Relaxed structures from a DFT study of Hf on Se's site in free-standing monolayer 1T-HfSe2

They can include metastable forms and reference structures, such as a clean host or a free molecule. Learned potentials proposed many of the starting structures, and made any amorphous part.

A slab (Hf37Se71, charge +1, net moment 1 μB), relaxed in r2SCAN+rVV10:
108
Lattice="22.5286 0 0 -11.2643 19.5103 0 0 0 19" pbc="T T F"
Se 0.099 4.45 7.746
Se 2.028 1.11 7.75
Se 18.502 4.51 7.756
Se 11.28 17.026 7.763
Se -1.914 7.652 7.942
Se -7.471 17.278 7.946
Se 5.709 1.117 8.001
Se 16.873 1.068 7.976
Se 3.787 4.353 8.008
Se 14.92 4.365 8.027
Se 1.944 7.637 7.998
Se 16.811 7.654 8.014
Se -3.787 10.857 8.045
Se 0.02 10.868 8.038
Se 9.364 13.994 8.032
Se 13.156 13.985 8.016
Se -5.632 14.053 8.046
Se -3.72 17.346 8.041
Se 7.486 17.332 7.979
Se 9.408 1.103 8.09
Se 13.134 1.098 8.08
Se 7.505 4.345 8.115
Se 11.233 4.344 8.122
Se 5.638 7.579 8.115
Se 9.366 7.576 8.142
Se 13.09 7.59 8.104
Se 3.782 10.848 8.089
Se 7.502 10.81 8.123
Se 11.241 10.794 8.105
Se 14.986 10.821 8.08
Se -1.866 14.098 8.06
Se 1.897 14.098 8.08
Se 5.642 14.078 8.081
Se 3.76 17.345 8.064
Se 0.016 17.355 8.08
Se 20.742 1.135 8.178
Hf -1.973 3.623 9
Hf -10.989 19.246 9.012
Hf 1.866 3.245 9.376
Hf 0.006 6.597 9.435
Hf -7.423 19.468 9.44
Hf 16.882 3.282 9.466
Hf 18.69 6.603 9.506
Hf -1.881 9.792 9.546
Hf 13.187 16.135 9.511
Hf -5.6 16.236 9.549
Hf 9.407 16.234 9.473
Hf 7.44 19.472 9.53
Hf 15.013 0.011 9.6
Hf 5.63 3.243 9.63
Hf 3.747 6.506 9.629
Hf 14.979 6.508 9.624
Hf 1.889 9.781 9.608
Hf 16.866 9.777 9.633
Hf -3.744 13.012 9.61
Hf 0.01 13.022 9.619
Hf 11.249 12.97 9.626
Hf 15.024 12.969 9.635
Hf 5.639 16.249 9.601
Hf -1.859 16.258 9.62
Hf 1.889 16.265 9.632
Hf -3.725 19.507 9.611
Hf 11.272 0.005 9.651
Hf 9.392 3.256 9.683
Hf 13.148 3.255 9.66
Hf 7.493 6.494 9.696
Hf 11.244 6.498 9.694
Hf 9.371 9.741 9.695
Hf 13.118 9.741 9.681
Hf 5.639 9.758 9.682
Hf 3.763 13.01 9.651
Hf 7.516 13.012 9.662
Hf 21.368 1.507 10.903
Se 18.889 2.308 10.949
Se -1.856 5.36 10.918
Se -9.421 18.47 10.925
Se 3.602 2.12 11.022
Se 1.759 5.312 11.019
Se 9.568 18.465 10.953
Se 15.083 2.191 11.136
Se 16.926 5.418 11.089
Se -0.025 8.636 11.097
Se -3.736 8.659 11.129
Se -7.509 15.195 11.132
Se 7.562 15.22 11.139
Se 11.279 15.2 11.094
Se -5.673 18.421 11.101
Se 7.46 2.141 11.197
Se 11.263 2.159 11.22
Se 5.574 5.387 11.208
Se 13.158 5.417 11.222
Se 3.706 8.641 11.195
Se 15.026 8.665 11.202
Se -5.618 11.93 11.192
Se -1.873 11.91 11.157
Se 1.87 11.919 11.187
Se 5.623 11.926 11.221
Se 9.393 11.938 11.224
Se 13.141 11.931 11.203
Se -3.763 15.183 11.159
Se 0.007 15.178 11.186
Se 3.781 15.197 11.188
Se -1.883 18.421 11.189
Se 1.91 18.437 11.188
Se 5.686 18.459 11.167
Se 9.368 5.405 11.254
Se 7.487 8.663 11.254
Se 11.256 8.666 11.253

A slab (Hf37Se71, charge +1, net moment 1 μB), relaxed in r2SCAN+rVV10:
108
Lattice="22.5286 0 0 -11.2643 19.5103 0 0 0 19" pbc="T T F"
Se 20.54 1.02 7.524
Se 1.93 1.13 7.855
Se 0.067 4.359 7.855
Se 18.663 4.357 7.925
Se 11.228 17.236 7.925
Se 16.847 1.106 8.004
Se 3.846 4.389 8.013
Se -1.894 7.587 8.035
Se -7.518 17.329 8.035
Se 7.504 17.289 8.003
Se 5.666 1.116 8.077
Se 9.393 1.104 8.147
Se 13.125 1.102 8.13
Se 14.959 4.362 8.103
Se 1.923 7.601 8.076
Se 16.87 7.589 8.121
Se -3.771 10.833 8.123
Se -0.003 10.836 8.109
Se 3.775 10.834 8.147
Se 9.38 14.026 8.103
Se -5.646 14.08 8.123
Se -1.887 14.085 8.127
Se 1.878 14.085 8.127
Se 5.639 14.068 8.129
Se 13.129 14.068 8.121
Se -3.759 17.342 8.109
Se -0.005 17.347 8.127
Se 3.745 17.337 8.09
Se 7.524 4.359 8.168
Se 11.253 4.352 8.184
Se 5.659 7.588 8.168
Se 9.391 7.589 8.213
Se 13.124 7.588 8.189
Se 7.518 10.822 8.184
Se 11.256 10.823 8.188
Se 15.002 10.83 8.165
Hf 22.436 0.083 9.134
Hf 20.677 3.133 9.133
Hf 18.825 0.03 9.357
Hf 1.973 3.308 9.363
Hf 16.858 3.288 9.531
Hf -0.015 6.483 9.531
Hf 9.399 16.21 9.531
Hf -7.538 19.508 9.532
Hf -3.726 6.452 9.593
Hf -9.418 16.309 9.593
Hf 5.63 16.271 9.638
Hf 3.764 19.502 9.638
Hf 5.667 3.241 9.683
Hf 9.398 3.249 9.731
Hf 13.134 3.242 9.724
Hf 3.764 6.539 9.683
Hf 15.021 6.522 9.715
Hf -5.625 9.741 9.697
Hf -1.886 9.741 9.654
Hf 1.861 9.752 9.661
Hf 5.636 9.767 9.73
Hf 13.149 9.76 9.743
Hf -7.519 13.021 9.697
Hf -3.767 13 9.686
Hf -0.009 13.003 9.677
Hf 3.747 13.009 9.689
Hf 7.499 13.006 9.723
Hf 11.28 13 9.715
Hf -5.649 16.259 9.655
Hf -1.885 16.253 9.678
Hf 1.875 16.257 9.674
Hf -3.766 19.497 9.661
Hf -0.002 19.502 9.69
Hf 7.515 6.506 9.765
Hf 11.267 6.506 9.773
Hf 9.39 9.756 9.772
Se -1.81 5.183 10.996
Se -9.558 18.603 10.997
Se 3.609 2.175 11.089
Se 18.886 2.17 11.079
Se 1.81 5.29 11.089
Se 5.764 18.503 11.097
Se 9.444 18.52 11.078
Se 15.091 2.164 11.187
Se 16.955 5.362 11.179
Se -3.726 8.594 11.197
Se -0.012 8.588 11.167
Se -5.634 11.922 11.247
Se -1.881 11.894 11.225
Se 1.867 11.909 11.233
Se -7.563 15.238 11.197
Se -3.782 15.186 11.226
Se -0.002 15.173 11.232
Se 3.777 15.202 11.223
Se 7.542 15.239 11.187
Se 11.244 15.255 11.179
Se -1.895 18.425 11.233
Se 1.912 18.432 11.223
Se -5.711 18.458 11.167
Se 7.469 2.148 11.254
Se 11.268 2.15 11.277
Se 5.589 5.395 11.254
Se 9.382 5.402 11.312
Se 13.171 5.404 11.288
Se 3.718 8.646 11.253
Se 7.492 8.676 11.312
Se 11.274 8.677 11.319
Se 15.043 8.661 11.284
Se 5.619 11.935 11.276
Se 13.144 11.949 11.284
Se 9.388 11.956 11.287
Hf 21.343 1.481 11.476

A slab (Hf37Se71, charge +1, net moment 1 μB), relaxed in r2SCAN+rVV10:
108
Lattice="22.5286 0 0 -11.2643 19.5103 0 0 0 19" pbc="T T F"
Se 1.93 0.939 7.739
Se 20.6 0.94 7.74
Se 4.038 4.486 7.755
Se 18.493 4.485 7.756
Se 5.707 1.083 7.932
Se 16.822 1.083 7.933
Se 9.419 1.103 8.03
Se 13.11 1.103 8.03
Se 7.609 4.382 8.006
Se 14.92 4.382 8.006
Se -1.873 7.614 7.989
Se 1.874 7.615 7.988
Se 5.706 7.661 8.034
Se 16.824 7.66 8.035
Se -7.5 17.257 7.995
Se -3.741 17.306 8.031
Se 0.001 17.324 8.05
Se 3.742 17.305 8.031
Se 7.501 17.257 7.996
Se 11.265 17.312 8.011
Se 11.265 4.379 8.069
Se 9.415 7.636 8.105
Se 13.114 7.636 8.105
Se -3.77 10.835 8.09
Se 0.001 10.829 8.075
Se 3.771 10.835 8.09
Se 7.532 10.861 8.131
Se 11.265 10.865 8.148
Se 14.998 10.861 8.131
Se -5.638 14.059 8.092
Se -1.88 14.063 8.081
Se 1.882 14.063 8.082
Se 5.639 14.059 8.093
Se 9.398 14.089 8.12
Se 13.132 14.089 8.12
Se 0 4.234 8.176
Hf 2.245 3.145 8.999
Hf 20.285 3.144 9.002
Hf 0.001 0.035 9.382
Hf -7.43 19.457 9.429
Hf 7.431 19.457 9.429
Hf 5.762 3.274 9.497
Hf 16.767 3.274 9.497
Hf 3.791 6.499 9.473
Hf 18.739 6.499 9.474
Hf 0.001 6.581 9.541
Hf -3.719 19.493 9.532
Hf 3.72 19.493 9.532
Hf 9.423 3.267 9.62
Hf 13.107 3.267 9.62
Hf 7.536 6.536 9.624
Hf 14.994 6.536 9.624
Hf -1.89 9.753 9.613
Hf 1.892 9.754 9.613
Hf 0 12.991 9.637
Hf -5.616 16.235 9.607
Hf -1.868 16.241 9.611
Hf 1.869 16.241 9.612
Hf 5.617 16.234 9.608
Hf -9.385 16.271 9.629
Hf 9.386 16.271 9.629
Hf 0 19.497 9.592
Hf 11.265 6.532 9.678
Hf 5.634 9.749 9.671
Hf 16.895 9.749 9.67
Hf 9.393 9.777 9.701
Hf 13.137 9.777 9.701
Hf -3.756 12.997 9.657
Hf 3.757 12.997 9.658
Hf 7.513 13.004 9.69
Hf 11.265 13.028 9.702
Hf 15.017 13.004 9.689
Se 3.7 2.178 10.913
Se 18.829 2.177 10.914
Hf 0.002 3.494 10.898
Se -1.938 5.239 10.955
Se 1.94 5.24 10.954
Se -9.418 18.589 11.018
Se 9.42 18.589 11.018
Se 7.493 2.157 11.117
Se 15.036 2.157 11.117
Se 5.619 5.389 11.089
Se 16.91 5.389 11.089
Se -3.743 8.599 11.146
Se 3.745 8.599 11.146
Se -1.888 18.432 11.144
Se 1.889 18.432 11.144
Se -5.647 18.469 11.089
Se 5.648 18.468 11.09
Se 11.265 2.151 11.176
Se 9.381 5.412 11.197
Se 13.149 5.412 11.197
Se 0.001 8.604 11.178
Se 7.502 8.654 11.228
Se 15.028 8.655 11.228
Se -5.625 11.93 11.228
Se -1.87 11.89 11.196
Se 1.871 11.89 11.196
Se 5.626 11.93 11.228
Se -7.511 15.236 11.196
Se -3.752 15.186 11.186
Se 0 15.17 11.182
Se 3.753 15.186 11.187
Se 7.512 15.236 11.197
Se 11.265 15.247 11.211
Se 11.265 8.677 11.256
Se 9.384 11.948 11.261
Se 13.146 11.948 11.261

A slab (Hf37Se71, charge +1, net moment 3 μB), relaxed in r2SCAN+rVV10:
108
Lattice="22.5286 0 0 -11.2643 19.5103 0 0 0 19" pbc="T T F"
Se 20.532 1.017 7.606
Se 1.966 1.132 7.83
Se 0.085 4.387 7.832
Se 18.637 4.394 7.887
Se 11.247 17.194 7.882
Se 16.819 1.099 7.991
Se 3.831 4.379 8.048
Se -1.898 7.599 8.05
Se 7.483 17.269 7.988
Se 5.677 1.123 8.088
Se 13.111 1.105 8.144
Se 14.959 4.361 8.126
Se 1.933 7.606 8.087
Se 16.866 7.595 8.141
Se -3.779 10.834 8.149
Se 0 10.838 8.131
Se 9.379 14.025 8.12
Se -5.649 14.074 8.149
Se 1.874 14.079 8.147
Se 5.635 14.054 8.14
Se 13.134 14.062 8.139
Se -7.51 17.32 8.05
Se -3.756 17.344 8.132
Se -0.012 17.347 8.148
Se 3.732 17.33 8.099
Se 9.389 1.108 8.171
Se 7.526 4.359 8.193
Se 11.254 4.354 8.212
Se 5.661 7.588 8.192
Se 9.393 7.59 8.24
Se 13.124 7.59 8.215
Se 3.776 10.829 8.168
Se 7.52 10.819 8.208
Se 11.259 10.82 8.213
Se 15.002 10.829 8.192
Se -1.889 14.085 8.151
Hf 22.515 0.018 9.074
Hf 20.66 3.231 9.081
Hf 1.938 3.287 9.4
Hf 7.496 19.503 9.372
Hf 3.758 0 9.531
Hf 16.887 3.272 9.539
Hf 0.002 6.507 9.531
Hf 9.399 16.239 9.532
Hf 18.781 6.471 9.609
Hf 5.62 16.257 9.638
Hf 13.116 16.281 9.608
Hf 3.748 19.501 9.641
Hf 5.658 3.246 9.703
Hf 13.143 3.246 9.744
Hf 3.764 6.528 9.702
Hf 15.022 6.509 9.735
Hf -1.886 9.745 9.668
Hf 16.895 9.744 9.73
Hf 1.869 9.758 9.684
Hf -3.766 13.001 9.711
Hf -0.011 13.002 9.701
Hf 3.748 13.006 9.71
Hf 7.505 13.01 9.739
Hf 11.27 13.006 9.732
Hf 15.009 13.012 9.73
Hf -5.646 16.257 9.669
Hf -1.887 16.252 9.702
Hf 1.868 16.254 9.688
Hf -3.756 19.502 9.687
Hf -0.003 19.505 9.713
Hf 9.399 3.254 9.76
Hf 7.517 6.507 9.788
Hf 11.271 6.508 9.798
Hf 5.64 9.764 9.757
Hf 9.394 9.758 9.796
Hf 13.145 9.758 9.777
Se 18.936 2.153 11.009
Se -1.798 5.167 10.982
Se -9.57 18.624 10.98
Se 9.455 18.569 11.004
Se 3.608 2.165 11.107
Se 1.802 5.294 11.106
Se 5.733 18.483 11.11
Se 15.108 2.163 11.195
Se 16.965 5.354 11.194
Se -3.721 8.591 11.22
Se -0.012 8.583 11.182
Se -1.881 11.892 11.248
Se -7.564 15.244 11.22
Se -3.784 15.187 11.249
Se 3.775 15.199 11.236
Se 7.55 15.253 11.19
Se 11.241 15.266 11.19
Se 1.909 18.43 11.238
Se -5.716 18.46 11.183
Se 7.465 2.15 11.276
Se 11.272 2.15 11.299
Se 5.588 5.394 11.278
Se 9.382 5.404 11.34
Se 13.176 5.401 11.315
Se 3.717 8.643 11.274
Se 7.493 8.676 11.338
Se 15.044 8.656 11.309
Se -5.633 11.923 11.28
Se 1.867 11.906 11.257
Se 5.621 11.939 11.295
Se 9.388 11.963 11.311
Se 13.139 11.953 11.308
Se -0.002 15.173 11.255
Se -1.898 18.425 11.26
Hf 21.496 1.564 11.394
Se 11.273 8.677 11.351

A slab (Hf37Se71, charge +2, net moment 2 μB), relaxed in HSE06:
108
Lattice="22.623 0 0 -11.3115 19.5921 0 0 0 19" pbc="T T F"
Se 20.632 1.031 7.606
Se 1.986 1.143 7.786
Se 0.096 4.412 7.789
Se 18.706 4.429 7.86
Se 11.306 17.249 7.852
Se 16.893 1.126 7.967
Se 3.863 4.407 8.02
Se -1.906 7.636 8.031
Se 7.535 17.335 7.96
Se -7.537 17.39 8.03
Se 5.711 1.134 8.067
Se 13.165 1.121 8.13
Se 15.004 4.402 8.111
Se 1.951 7.644 8.065
Se 16.927 7.634 8.138
Se -3.795 10.882 8.137
Se 0.004 10.885 8.111
Se -5.671 14.131 8.137
Se -1.896 14.145 8.132
Se 1.887 14.137 8.125
Se 5.667 14.107 8.122
Se 9.429 14.055 8.1
Se 13.191 14.107 8.134
Se -3.768 17.42 8.113
Se -0.012 17.425 8.128
Se 3.75 17.405 8.075
Se 9.432 1.121 8.16
Se 7.564 4.384 8.19
Se 11.3 4.38 8.216
Se 5.695 7.622 8.187
Se 9.436 7.623 8.249
Se 13.175 7.626 8.226
Se 3.801 10.873 8.154
Se 7.559 10.859 8.208
Se 11.309 10.859 8.222
Se 15.061 10.872 8.197
Hf 0.006 0.004 9.017
Hf -1.879 3.27 9.028
Hf 7.48 19.558 9.311
Hf 1.964 3.311 9.355
Hf 3.786 0.006 9.5
Hf 16.911 3.323 9.5
Hf 0.013 6.543 9.5
Hf 9.448 16.249 9.487
Hf -3.765 6.521 9.587
Hf -1.884 9.796 9.65
Hf -9.434 16.337 9.583
Hf 5.63 16.3 9.616
Hf 3.734 19.583 9.622
Hf 5.686 3.264 9.691
Hf 13.176 3.263 9.749
Hf 3.786 6.559 9.689
Hf 15.069 6.558 9.749
Hf -5.649 9.798 9.724
Hf 1.881 9.801 9.67
Hf 7.529 13.045 9.739
Hf 11.328 13.036 9.741
Hf -7.537 13.067 9.723
Hf -3.772 13.061 9.698
Hf -0.008 13.06 9.682
Hf 3.758 13.052 9.693
Hf -5.656 16.329 9.651
Hf -1.891 16.321 9.684
Hf 1.872 16.319 9.661
Hf -3.769 19.586 9.673
Hf -0.015 19.586 9.699
Hf 9.431 3.268 9.763
Hf 7.546 6.533 9.796
Hf 11.307 6.534 9.817
Hf 5.661 9.799 9.757
Hf 9.426 9.789 9.812
Hf 13.199 9.798 9.793
Se -1.799 5.178 10.942
Se -9.617 18.713 10.938
Se 19.05 2.15 10.969
Se 9.501 18.676 10.96
Se 3.614 2.175 11.075
Se 1.806 5.308 11.075
Se 5.766 18.566 11.066
Se 15.18 2.174 11.172
Se 17.045 5.364 11.175
Se -3.73 8.624 11.208
Se -0.009 8.616 11.163
Se -1.882 11.944 11.236
Se 1.877 11.959 11.243
Se 0.003 15.24 11.236
Se -7.595 15.316 11.207
Se -3.795 15.256 11.236
Se 3.794 15.267 11.219
Se 7.589 15.323 11.163
Se 11.28 15.344 11.167
Se -5.743 18.542 11.164
Se -1.903 18.502 11.247
Se 1.922 18.507 11.223
Se 7.493 2.156 11.27
Se 11.319 2.154 11.298
Se 5.604 5.413 11.275
Se 13.233 5.422 11.323
Se 3.729 8.678 11.266
Se 7.519 8.712 11.348
Se 15.116 8.696 11.32
Se -5.649 11.978 11.276
Se 5.641 11.992 11.29
Se 9.426 12.015 11.315
Se 13.201 12.009 11.317
Hf 21.573 1.556 11.394
Se 9.417 5.423 11.352
Se 11.32 8.714 11.366

A slab (Hf37Se71, charge +2), relaxed in HSE06:
108
Lattice="22.623 0 0 -11.3115 19.5921 0 0 0 19" pbc="T T F"
Se 1.948 1.141 7.747
Se 20.669 1.05 7.656
Se 0.079 4.386 7.745
Se 18.683 4.435 7.803
Se 11.297 17.222 7.8
Se 16.891 1.121 7.891
Se 3.934 4.448 7.867
Se -1.913 7.637 7.934
Se 7.531 17.332 7.891
Se -7.542 17.382 7.935
Se 5.712 1.129 7.961
Se 9.437 1.12 8.046
Se 13.169 1.118 8.03
Se 14.999 4.401 8.019
Se 1.949 7.649 7.961
Se 16.921 7.64 8.041
Se -3.8 10.882 8.034
Se -0.001 10.887 8.003
Se 3.804 10.879 8.047
Se -5.674 14.126 8.035
Se -1.898 14.143 8.024
Se 1.886 14.137 8.021
Se 5.668 14.11 8.031
Se 9.425 14.052 8.019
Se 13.191 14.1 8.043
Se -3.77 17.413 8.002
Se -0.011 17.422 8.021
Se 3.75 17.403 7.988
Se 7.579 4.388 8.075
Se 11.302 4.382 8.107
Se 5.705 7.634 8.075
Se 9.441 7.627 8.141
Se 13.174 7.628 8.123
Se 7.56 10.861 8.108
Se 11.308 10.859 8.123
Se 15.056 10.87 8.098
Hf -1.908 3.33 9.028
Hf -11.274 19.535 9.026
Hf 2.083 3.379 9.183
Hf 7.451 19.54 9.247
Hf 16.909 3.325 9.428
Hf 0.007 6.562 9.413
Hf 9.45 16.248 9.429
Hf -7.514 19.584 9.41
Hf 18.838 6.538 9.512
Hf -1.89 9.8 9.545
Hf -5.657 16.322 9.545
Hf 5.623 16.291 9.538
Hf 13.193 16.309 9.514
Hf 3.723 19.58 9.536
Hf 5.735 3.263 9.584
Hf 13.186 3.262 9.649
Hf 3.809 6.601 9.584
Hf 15.06 6.558 9.649
Hf -5.655 9.801 9.626
Hf 1.878 9.81 9.554
Hf 11.323 13.028 9.649
Hf -7.537 13.061 9.627
Hf -3.774 13.06 9.596
Hf -0.011 13.062 9.576
Hf 3.755 13.052 9.592
Hf 7.534 13.054 9.649
Hf -1.891 16.317 9.575
Hf 1.868 16.317 9.56
Hf -3.763 19.578 9.553
Hf -0.016 19.582 9.59
Hf 9.454 3.268 9.652
Hf 7.556 6.539 9.688
Hf 11.308 6.535 9.711
Hf 5.673 9.819 9.653
Hf 9.428 9.79 9.711
Hf 13.198 9.797 9.697
Se 3.629 2.199 10.947
Se 18.974 2.158 10.916
Se -1.813 5.258 10.886
Se 1.833 5.308 10.947
Se 9.467 18.608 10.916
Se -9.554 18.662 10.885
Se 5.741 18.554 11.001
Se 15.151 2.169 11.089
Se 17.028 5.374 11.097
Se -3.737 8.647 11.119
Se -0.006 8.632 11.065
Se -1.883 11.946 11.131
Se 1.872 11.959 11.138
Se -0.004 15.237 11.133
Se -7.577 15.298 11.121
Se -3.793 15.255 11.131
Se 3.778 15.259 11.128
Se 7.567 15.299 11.09
Se 11.283 15.323 11.099
Se -5.727 18.538 11.064
Se -1.905 18.5 11.137
Se 1.907 18.501 11.127
Se 7.504 2.149 11.162
Se 11.313 2.149 11.193
Se 5.615 5.419 11.159
Se 9.42 5.421 11.244
Se 13.227 5.424 11.223
Se 3.728 8.689 11.163
Se 7.52 8.711 11.244
Se 15.111 8.696 11.222
Se -5.646 11.979 11.178
Se 5.632 11.987 11.194
Se 9.425 12.006 11.224
Se 13.202 12.003 11.223
Hf 21.413 1.469 11.344
Se 11.317 8.71 11.265

A slab (Hf37Se71, charge +2, net moment 4 μB), relaxed in HSE06:
108
Lattice="22.623 0 0 -11.3115 19.5921 0 0 0 19" pbc="T T F"
Se 1.948 1.091 7.818
Se 0.033 4.407 7.819
Se 18.612 4.504 7.773
Se 11.321 17.133 7.771
Se 3.868 4.41 7.89
Se -1.923 7.67 7.933
Se -7.515 17.357 7.933
Se 5.72 1.116 7.951
Se 9.452 1.109 8.038
Se 14.986 4.391 8.011
Se 1.941 7.661 7.951
Se 16.883 7.671 7.985
Se -3.797 10.899 7.994
Se 0.017 10.913 7.983
Se 3.801 10.897 8.038
Se 15.049 10.865 8.024
Se 9.41 14.048 8.009
Se -5.656 14.12 7.994
Se 13.2 14.05 7.983
Se -1.869 14.159 8.001
Se 1.909 14.167 8.035
Se -3.737 17.416 7.983
Se 0.027 17.428 8.035
Se 13.204 1.103 8.057
Se 16.99 1.085 8.055
Se 7.553 4.37 8.054
Se 11.292 4.364 8.072
Se 5.676 7.621 8.054
Se 9.412 7.611 8.087
Se 13.15 7.622 8.063
Se 11.291 10.842 8.062
Se 7.54 10.862 8.071
Se 5.671 14.149 8.056
Se 3.796 17.43 8.056
Se 7.549 17.437 8.054
Se 20.83 1.142 8.329
Hf -2.054 3.675 9.126
Hf -11.04 19.242 9.125
Hf 2.049 3.36 9.276
Hf 0.024 6.637 9.42
Hf -7.437 19.56 9.42
Hf 16.839 3.329 9.49
Hf 18.751 6.674 9.505
Hf -1.883 9.842 9.508
Hf 9.418 16.185 9.489
Hf 13.27 16.167 9.503
Hf -5.615 16.305 9.507
Hf 15.053 0 9.612
Hf 5.72 3.257 9.586
Hf 9.437 3.266 9.629
Hf 13.157 3.266 9.641
Hf 3.797 6.591 9.586
Hf 15.02 6.567 9.616
Hf -5.681 9.84 9.579
Hf 1.894 9.84 9.551
Hf 5.662 9.805 9.629
Hf 13.171 9.782 9.637
Hf -7.516 13.018 9.579
Hf 7.522 13.027 9.64
Hf 11.312 12.99 9.614
Hf -3.747 13.075 9.552
Hf 0.009 13.08 9.569
Hf 3.77 13.069 9.605
Hf -1.865 16.326 9.569
Hf 1.889 16.329 9.604
Hf 5.641 16.301 9.611
Hf -3.729 19.577 9.551
Hf 0.006 19.588 9.606
Hf 7.54 6.53 9.651
Hf 11.285 6.53 9.658
Hf 9.412 9.773 9.658
Hf 7.436 19.532 9.654
Hf 21.216 1.365 11.011
Se 3.647 2.166 10.974
Se 1.814 5.341 10.974
Se -1.878 5.431 10.968
Se -9.432 18.515 10.968
Se 18.861 2.356 11.088
Se 16.975 5.467 11.085
Se -3.758 8.721 11.112
Se -0.017 8.681 11.066
Se -5.636 11.984 11.144
Se -1.882 11.967 11.111
Se 1.872 11.966 11.144
Se -7.523 15.242 11.111
Se -3.774 15.244 11.111
Se 0.001 15.239 11.148
Se 11.336 15.233 11.084
Se 9.586 18.422 11.087
Se -5.688 18.502 11.066
Se -1.898 18.495 11.144
Se 7.505 2.146 11.157
Se 11.296 2.162 11.191
Se 15.11 2.209 11.153
Se 5.608 5.414 11.151
Se 9.406 5.424 11.208
Se 13.195 5.445 11.196
Se 3.726 8.692 11.157
Se 7.515 8.7 11.208
Se 11.305 8.704 11.216
Se 15.091 8.721 11.169
Se 5.635 11.967 11.19
Se 9.428 11.971 11.195
Se 13.212 11.974 11.168
Se 3.777 15.241 11.173
Se 7.583 15.247 11.152
Se 1.891 18.508 11.174
Se 5.652 18.502 11.229

A slab (Hf37Se71, charge +2), relaxed in HSE06:
108
Lattice="22.623 0 0 -11.3115 19.5921 0 0 0 19" pbc="T T F"
Se 20.657 1.048 7.638
Se 1.967 1.139 7.757
Se 0.085 4.402 7.755
Se 18.696 4.432 7.83
Se 11.304 17.231 7.815
Se 16.897 1.126 7.93
Se 3.899 4.426 7.929
Se 7.534 17.339 7.918
Se 5.712 1.13 8.006
Se -1.913 7.641 7.966
Se 1.95 7.648 7.996
Se 0 10.89 8.041
Se 9.427 14.053 8.044
Se -7.538 17.386 7.971
Se -3.768 17.417 8.049
Se 3.751 17.408 8.025
Se 9.436 1.12 8.096
Se 13.17 1.121 8.077
Se 7.571 4.383 8.122
Se 15.004 4.399 8.062
Se 5.699 7.626 8.115
Se 16.92 7.638 8.079
Se -3.799 10.885 8.072
Se 3.803 10.878 8.083
Se 7.56 10.858 8.14
Se 15.058 10.87 8.134
Se -5.671 14.13 8.074
Se -1.897 14.147 8.067
Se 1.886 14.141 8.06
Se 5.667 14.112 8.062
Se 13.194 14.1 8.073
Se -0.01 17.426 8.067
Se 11.303 4.379 8.155
Se 9.439 7.621 8.182
Se 13.176 7.624 8.165
Se 11.31 10.856 8.157
Hf -1.89 3.312 9.031
Hf -11.285 19.559 9.019
Hf 2.029 3.348 9.252
Hf 7.469 19.548 9.279
Hf 0.008 6.558 9.441
Hf 9.451 16.246 9.446
Hf -7.519 19.588 9.447
Hf 16.909 3.326 9.466
Hf -3.774 6.536 9.539
Hf 13.192 16.32 9.536
Hf 5.712 3.263 9.629
Hf 3.797 6.583 9.623
Hf -1.887 9.802 9.582
Hf 1.878 9.808 9.593
Hf -3.773 13.062 9.635
Hf -0.009 13.063 9.615
Hf 3.757 13.053 9.627
Hf -5.656 16.325 9.588
Hf -1.89 16.32 9.621
Hf 1.872 16.319 9.602
Hf 5.629 16.294 9.568
Hf -3.766 19.581 9.605
Hf -0.015 19.584 9.639
Hf 3.731 19.582 9.576
Hf 9.442 3.268 9.7
Hf 13.181 3.263 9.696
Hf 7.55 6.537 9.729
Hf 15.065 6.561 9.693
Hf -5.652 9.801 9.663
Hf 5.667 9.81 9.686
Hf 9.427 9.789 9.745
Hf 13.198 9.798 9.732
Hf 7.532 13.049 9.677
Hf 11.327 13.03 9.678
Hf -7.537 13.063 9.662
Hf 11.307 6.534 9.755
Se 19.02 2.157 10.947
Se -1.81 5.239 10.905
Se 9.482 18.622 10.935
Se -9.578 18.677 10.906
Se 3.616 2.188 11
Se 1.817 5.311 10.994
Se 5.756 18.558 11.03
Se 15.166 2.172 11.129
Se 17.039 5.375 11.13
Se -0.007 8.629 11.098
Se 7.579 15.305 11.114
Se 11.283 15.328 11.12
Se -5.735 18.539 11.106
Se 7.496 2.153 11.208
Se 11.315 2.152 11.24
Se 5.607 5.418 11.204
Se -3.733 8.642 11.152
Se 3.727 8.686 11.198
Se -1.882 11.946 11.17
Se -5.647 11.979 11.215
Se 1.875 11.959 11.175
Se 5.637 11.988 11.225
Se 0.001 15.238 11.175
Se -7.586 15.304 11.152
Se -3.794 15.255 11.174
Se 3.788 15.261 11.162
Se -1.904 18.501 11.185
Se 1.916 18.503 11.17
Se 9.416 5.423 11.288
Se 13.229 5.426 11.267
Se 7.518 8.713 11.28
Se 11.318 8.714 11.303
Se 15.114 8.699 11.261
Se 9.426 12.01 11.253
Se 13.2 12.006 11.256
Hf 21.494 1.484 11.362
